Relaxed structures: Pm-3m RbCaF3(100) on P4/nmm LaSF(001)

4 cells of RbCaF3(100) on 5 of LaSF(001), with [001] along [120]; the film is strained by +1.8% and +1.8% in the plane and −0.4% along its normal. The learned potential PET-MAD placed the film on the substrate, for up to three pairs of terminations. DFT then relaxed up to 6 Å on each side of the interface, with the rest of the substrate held and the rest of the film rigid, and the same atoms of each slab alone.

The interface (20 Ca, 90 F, 30 La, 20 Rb and 30 S atoms), relaxed in r2SCAN+rVV10:
190
Lattice="4.0386 8.0772 0 -8.0772 4.0386 0 0 0 56" pbc="T T F"
S -6.056 4.04 7.398
S -2.017 4.04 7.398
S -6.056 8.078 7.398
S -2.017 8.078 7.398
S 2.022 8.078 7.398
La 0.004 2.014 8.294
La -4.034 6.053 8.294
La 0.004 6.053 8.294
La -4.034 10.092 8.294
La 0.004 10.092 8.294
F -2.017 2.016 9.909
F -4.033 4.034 9.911
F 0.006 4.034 9.911
F -6.055 6.054 9.909
F -2.017 6.054 9.909
F 2.022 6.054 9.909
F -4.033 8.072 9.911
F 0.006 8.072 9.911
F -2.017 10.093 9.909
F -4.033 12.111 9.911
La -6.056 4.037 11.515
La -2.017 4.037 11.515
La -6.056 8.076 11.515
La -2.017 8.076 11.515
La 2.022 8.076 11.515
S -4.039 2.019 12.338
S 0 2.019 12.338
S -4.039 6.058 12.338
S 0 6.058 12.338
S -4.039 10.097 12.338
S -6.058 4.039 14.444
S -2.019 4.039 14.444
S 2.019 4.039 14.444
S -2.019 8.077 14.444
S 2.019 8.077 14.444
La -4.039 2.019 15.266
La 0 2.019 15.266
La -4.039 6.058 15.266
La 0 6.058 15.266
La -4.039 10.097 15.266
F 0 0 16.857
F -2.019 2.019 16.857
F -4.039 4.039 16.857
F 0 4.039 16.857
F -6.058 6.058 16.857
F -2.019 6.058 16.857
F 2.019 6.058 16.857
F -4.039 8.077 16.857
F 0 8.077 16.857
F -2.019 10.096 16.857
La -6.058 4.039 18.449
La -2.019 4.039 18.449
La 2.019 4.039 18.449
La -2.019 8.077 18.449
La 2.019 8.077 18.449
S -4.039 2.019 19.271
S 0 2.019 19.271
S -4.039 6.058 19.271
S 0 6.058 19.271
S -4.039 10.097 19.271
S -6.058 4.039 21.376
S -2.019 4.039 21.376
S 2.019 4.039 21.376
S -2.019 8.077 21.376
S 2.019 8.077 21.376
La 0.008 2.004 22.192
La -4.047 6.074 22.194
La 0.015 6.066 22.193
La -4.038 10.096 22.243
La -0.016 10.088 22.193
F -2.039 1.978 23.744
F 0.04 4.017 23.744
F -4.08 4.058 23.743
F -1.998 6.098 23.744
F -0.014 0.023 23.809
F 1.996 6.043 23.808
F -4.026 8.055 23.807
F -1.998 10.109 23.808
F -6.06 6.058 23.856
F -0.002 8.076 23.856
La -2.019 4.038 25.136
La -6.133 4.066 25.459
La -5.985 8.05 25.461
La 1.991 8.004 25.456
La -1.992 8.15 25.464
S -3.972 2.141 26.239
S -0.125 2.09 26.246
S -0.069 5.934 26.241
S -3.918 5.991 26.233
S -4.039 10.094 26.207
F -6.356 4.103 27.845
F 1.944 7.781 27.838
F -5.761 8.003 27.857
F -1.956 8.373 27.862
Ca -0.914 1.308 28.783
Ca -4.759 2.894 28.779
Ca 0.683 5.135 28.781
Ca -3.16 6.752 28.777
F -2.87 2.016 29.533
F -0.026 3.187 29.541
F -4.036 4.854 29.515
F -1.207 6.023 29.52
F -0.68 0.642 30.877
F 1.333 5.389 30.877
F -3.394 7.394 30.878
F -1.378 10.751 30.877
Rb -6.071 6.023 31.027
Rb -0.02 8.056 31.024
Rb -4.059 10.077 31.124
Rb -2.041 4.026 31.189
Ca -1.029 0.992 33.081
F -3.049 2.001 33.081
Ca -5.068 3.011 33.081
F -0.019 3.011 33.081
F -7.087 4.021 33.081
F -4.058 5.03 33.081
Ca 0.99 5.03 33.081
F -1.029 6.04 33.081
Ca -3.048 7.05 33.081
F 2 7.05 33.081
F -5.068 8.059 33.081
F -2.039 9.069 33.081
F -1.029 0.992 35.291
F -5.068 3.011 35.291
Rb -2.039 4.021 35.291
F 0.99 5.03 35.291
Rb -6.077 6.04 35.291
F -3.048 7.05 35.291
Rb -0.019 8.059 35.291
Rb -4.058 10.079 35.291
Ca -1.029 0.992 37.501
F -3.049 2.001 37.501
Ca -5.068 3.011 37.501
F -0.019 3.011 37.501
F -7.087 4.021 37.501
F -4.058 5.03 37.501
Ca 0.99 5.03 37.501
F -1.029 6.04 37.501
Ca -3.048 7.05 37.501
F 2 7.05 37.501
F -5.068 8.059 37.501
F -2.039 9.069 37.501
F -1.029 0.992 39.712
F -5.068 3.011 39.712
Rb -2.039 4.021 39.712
F 0.99 5.03 39.712
Rb -6.077 6.04 39.712
F -3.048 7.05 39.712
Rb -0.019 8.059 39.712
Rb -4.058 10.079 39.712
Ca -1.029 0.992 41.922
F -3.049 2.001 41.922
Ca -5.068 3.011 41.922
F -0.019 3.011 41.922
F -7.087 4.021 41.922
F -4.058 5.03 41.922
Ca 0.99 5.03 41.922
F -1.029 6.04 41.922
Ca -3.048 7.05 41.922
F 2 7.05 41.922
F -5.068 8.059 41.922
F -2.039 9.069 41.922
F -1.028 0.997 44.125
F -5.066 3.017 44.125
Rb -2.046 4.019 44.089
F 0.992 5.036 44.125
Rb -6.084 6.038 44.089
F -3.047 7.055 44.125
Rb -0.026 8.057 44.089
Rb -4.065 10.077 44.089
Ca -1.036 0.994 46.346
F -3.055 2.001 46.308
Ca -5.074 3.013 46.346
F -0.027 3.016 46.304
F -7.094 4.021 46.308
F -4.065 5.036 46.304
Ca 0.984 5.032 46.346
F -1.036 6.04 46.308
Ca -3.055 7.051 46.346
F 1.993 7.055 46.304
F -5.075 8.059 46.308
F -2.046 9.074 46.304
Rb -2.041 4.026 48.28
Rb -6.08 6.046 48.28
Rb -0.022 8.065 48.28
Rb -4.061 10.084 48.28
F -1.033 1 48.533
F -5.071 3.019 48.533
F 0.987 5.038 48.533
F -3.052 7.058 48.533

The strained slab of Pm-3m RbCaF3(100) alone (20 Ca, 60 F and 20 Rb atoms), relaxed in r2SCAN+rVV10:
100
Lattice="4.0386 8.0772 0 -8.0772 4.0386 0 0 0 33.6" pbc="T T F"
Ca -1.042 0.988 6.901
F -3.062 2 6.901
Ca -5.081 3.011 6.902
F -0.036 3.009 6.908
F -7.101 4.016 6.896
F -4.078 5.031 6.891
Ca 0.976 5.027 6.9
F -1.043 6.031 6.899
Ca -3.061 7.047 6.9
F 1.978 7.049 6.896
F -5.079 8.059 6.895
F -2.052 9.066 6.907
F -1.041 0.973 9.045
F -5.08 3.014 9.046
Rb -2.052 4.037 9.02
F 0.984 5.028 9.045
Rb -6.094 6.042 9.019
F -3.061 7.034 9.043
Rb -0.021 8.061 9.023
Rb -4.073 10.082 9.022
Ca -1.038 0.985 11.257
F -3.058 1.994 11.257
Ca -5.077 3.004 11.257
F -0.029 3.004 11.257
F -7.096 4.013 11.257
F -4.067 5.023 11.257
Ca 0.981 5.023 11.257
F -1.038 6.033 11.257
Ca -3.058 7.043 11.257
F 1.991 7.042 11.257
F -5.077 8.052 11.257
F -2.048 9.062 11.257
F -1.038 0.985 13.468
F -5.077 3.004 13.468
Rb -2.048 4.013 13.468
F 0.981 5.023 13.468
Rb -6.087 6.033 13.468
F -3.058 7.043 13.468
Rb -0.029 8.052 13.468
Rb -4.067 10.071 13.468
Ca -1.038 0.985 15.678
F -3.058 1.994 15.678
Ca -5.077 3.004 15.678
F -0.029 3.004 15.678
F -7.096 4.013 15.678
F -4.067 5.023 15.678
Ca 0.981 5.023 15.678
F -1.038 6.033 15.678
Ca -3.058 7.043 15.678
F 1.991 7.042 15.678
F -5.077 8.052 15.678
F -2.048 9.062 15.678
F -1.038 0.985 17.888
F -5.077 3.004 17.888
Rb -2.048 4.013 17.888
F 0.981 5.023 17.888
Rb -6.087 6.033 17.888
F -3.058 7.043 17.888
Rb -0.029 8.052 17.888
Rb -4.067 10.071 17.888
Ca -1.038 0.985 20.099
F -3.058 1.994 20.099
Ca -5.077 3.004 20.099
F -0.029 3.004 20.099
F -7.096 4.013 20.099
F -4.067 5.023 20.099
Ca 0.981 5.023 20.099
F -1.038 6.033 20.099
Ca -3.058 7.043 20.099
F 1.991 7.042 20.099
F -5.077 8.052 20.099
F -2.048 9.062 20.099
F -1.037 0.99 22.302
F -5.075 3.01 22.302
Rb -2.055 4.012 22.265
F 0.983 5.029 22.302
Rb -6.093 6.031 22.265
F -3.056 7.048 22.302
Rb -0.035 8.05 22.265
Rb -4.074 10.069 22.265
Ca -1.045 0.986 24.523
F -3.064 1.994 24.485
Ca -5.083 3.006 24.523
F -0.036 3.009 24.481
F -7.103 4.014 24.485
F -4.074 5.029 24.481
Ca 0.975 5.025 24.523
F -1.045 6.033 24.485
Ca -3.064 7.044 24.523
F 1.983 7.048 24.481
F -5.084 8.052 24.485
F -2.055 9.067 24.481
Rb -2.05 4.019 26.457
Rb -6.089 6.039 26.457
Rb -0.031 8.058 26.457
Rb -4.07 10.077 26.457
F -1.042 0.993 26.709
F -5.08 3.012 26.709
F 0.978 5.031 26.709
F -3.061 7.051 26.709

The interface (20 Ca, 90 F, 30 La, 20 Rb and 30 S atoms), relaxed in r2SCAN+rVV10:
190
Lattice="4.0386 8.0772 0 -8.0772 4.0386 0 0 0 53.76" pbc="T T F"
S -6.056 4.04 6.648
S -2.017 4.04 6.648
S -6.056 8.078 6.648
S -2.017 8.078 6.648
S 2.022 8.078 6.648
La 0.004 2.014 7.543
La -4.034 6.053 7.543
La 0.004 6.053 7.543
La -4.034 10.092 7.543
La 0.004 10.092 7.543
F -2.017 2.016 9.159
F -4.033 4.034 9.16
F 0.006 4.034 9.16
F -6.055 6.054 9.159
F -2.017 6.054 9.159
F 2.022 6.054 9.159
F -4.033 8.072 9.16
F 0.006 8.072 9.16
F -2.017 10.093 9.159
F -4.033 12.111 9.16
La -6.056 4.037 10.764
La -2.017 4.037 10.764
La -6.056 8.076 10.764
La -2.017 8.076 10.764
La 2.022 8.076 10.764
S -4.039 2.019 11.588
S 0 2.019 11.588
S -4.039 6.058 11.588
S 0 6.058 11.588
S -4.039 10.097 11.588
S -6.058 4.039 13.694
S -2.019 4.039 13.694
S 2.019 4.039 13.694
S -2.019 8.077 13.694
S 2.019 8.077 13.694
La -4.039 2.019 14.516
La 0 2.019 14.516
La -4.039 6.058 14.516
La 0 6.058 14.516
La -4.039 10.097 14.516
F 0 0 16.107
F -2.019 2.019 16.107
F -4.039 4.039 16.107
F 0 4.039 16.107
F -6.058 6.058 16.107
F -2.019 6.058 16.107
F 2.019 6.058 16.107
F -4.039 8.077 16.107
F 0 8.077 16.107
F -2.019 10.096 16.107
La -6.058 4.039 17.698
La -2.019 4.039 17.698
La 2.019 4.039 17.698
La -2.019 8.077 17.698
La 2.019 8.077 17.698
S -4.039 2.019 18.52
S 0 2.019 18.52
S -4.039 6.058 18.52
S 0 6.058 18.52
S -4.039 10.097 18.52
S -6.058 4.039 20.626
S -2.019 4.039 20.626
S 2.019 4.039 20.626
S -2.019 8.077 20.626
S 2.019 8.077 20.626
La 0.036 2.002 21.431
La -4.074 6.075 21.431
La 0.018 6.093 21.431
La -0.017 10.061 21.431
La -4.038 10.097 21.538
F -1.998 1.975 23.003
F -4.082 4.017 23.003
F 0.044 4.059 23.003
F -2.04 6.101 23.003
F 0.009 0.071 23.054
F -6.057 6.058 23.088
F 1.949 6.066 23.054
F -4.046 8.006 23.054
F 0 8.077 23.088
F -1.948 10.088 23.054
La -2.018 4.039 24.307
La -6.008 3.994 24.729
La 1.971 4.084 24.73
La -2.064 8.029 24.728
La 2.065 8.127 24.728
S -4.038 10.098 25.186
S -3.915 2.045 25.536
S -0.026 2.145 25.536
S -4.012 5.934 25.536
S -0.125 6.032 25.535
F -5.909 3.571 27.269
F 1.873 4.508 27.267
F -2.487 7.93 27.268
F 2.488 8.226 27.269
Rb -2.024 4.04 27.713
Rb -6.059 6.059 28.026
Rb 0.001 8.076 28.026
Rb -4.038 10.098 28.103
Ca -1.1 0.951 29.439
Ca -5.108 3.121 29.439
Ca 1.07 4.959 29.439
Ca -2.937 7.129 29.439
F -3.054 2.124 29.479
F -0.106 3.007 29.478
F -3.935 5.074 29.481
F -0.986 5.951 29.48
F -7.131 4.105 29.834
F 1.954 7.006 29.835
F -4.984 8.013 29.833
F -1.954 9.152 29.834
F -1.15 1.088 31.654
F -4.973 3.17 31.654
Rb -2.007 4.046 31.712
F 0.936 4.906 31.654
F -2.885 6.994 31.654
Rb -6.053 6.058 31.808
Rb 0.005 8.088 31.81
Rb -4.035 10.098 31.799
Ca -1.005 1.012 33.858
F -3.025 2.022 33.858
Ca -5.044 3.031 33.858
F 0.004 3.031 33.858
F -7.063 4.041 33.858
F -4.034 5.05 33.858
Ca 1.014 5.05 33.858
F -1.005 6.06 33.858
Ca -3.025 7.07 33.858
F 2.024 7.07 33.858
F -5.044 8.079 33.858
F -2.015 9.089 33.858
F -1.005 1.012 36.068
F -5.044 3.031 36.068
Rb -2.015 4.041 36.068
F 1.014 5.05 36.068
Rb -6.053 6.06 36.068
F -3.025 7.07 36.068
Rb 0.004 8.079 36.068
Rb -4.034 10.099 36.068
Ca -1.005 1.012 38.278
F -3.025 2.022 38.278
Ca -5.044 3.031 38.278
F 0.004 3.031 38.278
F -7.063 4.041 38.278
F -4.034 5.05 38.278
Ca 1.014 5.05 38.278
F -1.005 6.06 38.278
Ca -3.025 7.07 38.278
F 2.024 7.07 38.278
F -5.044 8.079 38.278
F -2.015 9.089 38.278
F -1.005 1.012 40.488
F -5.044 3.031 40.488
Rb -2.015 4.041 40.488
F 1.014 5.05 40.488
Rb -6.053 6.06 40.488
F -3.025 7.07 40.488
Rb 0.004 8.079 40.488
Rb -4.034 10.099 40.488
Ca -1.005 1.012 42.699
F -3.025 2.022 42.699
Ca -5.044 3.031 42.699
F 0.004 3.031 42.699
F -7.063 4.041 42.699
F -4.034 5.05 42.699
Ca 1.014 5.05 42.699
F -1.005 6.06 42.699
Ca -3.025 7.07 42.699
F 2.024 7.07 42.699
F -5.044 8.079 42.699
F -2.015 9.089 42.699
F -1.004 1.013 44.91
F -5.043 3.032 44.91
Rb -2.018 4.044 44.938
F 1.015 5.052 44.91
Rb -6.057 6.063 44.938
F -3.024 7.071 44.91
Rb 0.001 8.083 44.938
Rb -4.038 10.102 44.938
Ca -1.01 1.015 47.053
F -3.03 2.022 47.061
Ca -5.048 3.034 47.053
F -0.007 3.037 47.053
F -7.069 4.042 47.061
F -4.045 5.057 47.053
Ca 1.01 5.053 47.053
F -1.011 6.061 47.061
Ca -3.029 7.072 47.053
F 2.012 7.076 47.053
F -5.05 8.08 47.061
F -2.026 9.095 47.053

The strained slab of Pm-3m RbCaF3(100) alone (20 Ca, 60 F and 20 Rb atoms), relaxed in r2SCAN+rVV10:
100
Lattice="4.0386 8.0772 0 -8.0772 4.0386 0 0 0 33.6" pbc="T T F"
F -1.152 0.707 6.921
F -4.891 3.331 6.921
F 1.169 5.349 6.921
F -3.179 6.772 6.92
Rb -2.166 4.119 7.141
Rb -5.912 5.988 7.141
Rb 0.151 8.008 7.141
Rb -4.182 10.17 7.14
F -0.035 3.051 8.921
F -2.055 9.109 8.923
Ca -1.003 1.014 9.079
F -3.044 1.98 9.12
Ca -5.045 3.029 9.079
F -7.043 4.079 9.122
Ca 1.013 5.048 9.079
F -0.987 6.098 9.116
Ca -3.024 7.073 9.079
F -5.065 8.039 9.125
F -3.998 5.032 9.325
F 2.059 7.052 9.326
F -0.942 1.136 11.295
F -5.107 2.905 11.295
Rb -1.985 4.032 11.338
F 0.946 4.925 11.295
Rb -6.068 6.072 11.332
F -2.96 7.192 11.295
Rb -0.009 8.09 11.334
Rb -4.003 10.091 11.336
Ca -1 1.011 13.494
F -3.019 2.02 13.494
Ca -5.038 3.03 13.494
F 0.01 3.03 13.494
F -7.058 4.04 13.494
F -4.029 5.049 13.494
Ca 1.02 5.049 13.494
F -1 6.059 13.494
Ca -3.019 7.069 13.494
F 2.029 7.069 13.494
F -5.038 8.078 13.494
F -2.009 9.088 13.494
F -1 1.011 15.704
F -5.038 3.03 15.704
Rb -2.01 4.04 15.704
F 1.02 5.049 15.704
Rb -6.048 6.059 15.704
F -3.019 7.069 15.704
Rb 0.01 8.078 15.704
Rb -4.029 10.098 15.704
Ca -1 1.011 17.915
F -3.019 2.02 17.915
Ca -5.038 3.03 17.915
F 0.01 3.03 17.915
F -7.058 4.04 17.915
F -4.029 5.049 17.915
Ca 1.02 5.049 17.915
F -1 6.059 17.915
Ca -3.019 7.069 17.915
F 2.029 7.069 17.915
F -5.038 8.078 17.915
F -2.009 9.088 17.915
F -1 1.011 20.125
F -5.038 3.03 20.125
Rb -2.01 4.04 20.125
F 1.02 5.049 20.125
Rb -6.048 6.059 20.125
F -3.019 7.069 20.125
Rb 0.01 8.078 20.125
Rb -4.029 10.098 20.125
Ca -1 1.011 22.335
F -3.019 2.02 22.335
Ca -5.038 3.03 22.335
F 0.01 3.03 22.335
F -7.058 4.04 22.335
F -4.029 5.049 22.335
Ca 1.02 5.049 22.335
F -1 6.059 22.335
Ca -3.019 7.069 22.335
F 2.029 7.069 22.335
F -5.038 8.078 22.335
F -2.009 9.088 22.335
F -0.999 1.012 24.547
F -5.038 3.031 24.547
F 1.02 5.051 24.547
F -3.018 7.07 24.547
Rb -2.013 4.043 24.574
Rb -6.051 6.062 24.574
Rb 0.006 8.082 24.574
Rb -4.032 10.101 24.574
Ca -1.004 1.014 26.689
F -3.025 2.021 26.698
Ca -5.043 3.033 26.689
F -0.002 3.036 26.69
F -7.063 4.041 26.698
F -4.04 5.055 26.69
Ca 1.015 5.052 26.689
F -1.006 6.06 26.698
Ca -3.024 7.071 26.689
F 2.018 7.075 26.69
F -5.044 8.079 26.698
F -2.021 9.094 26.69
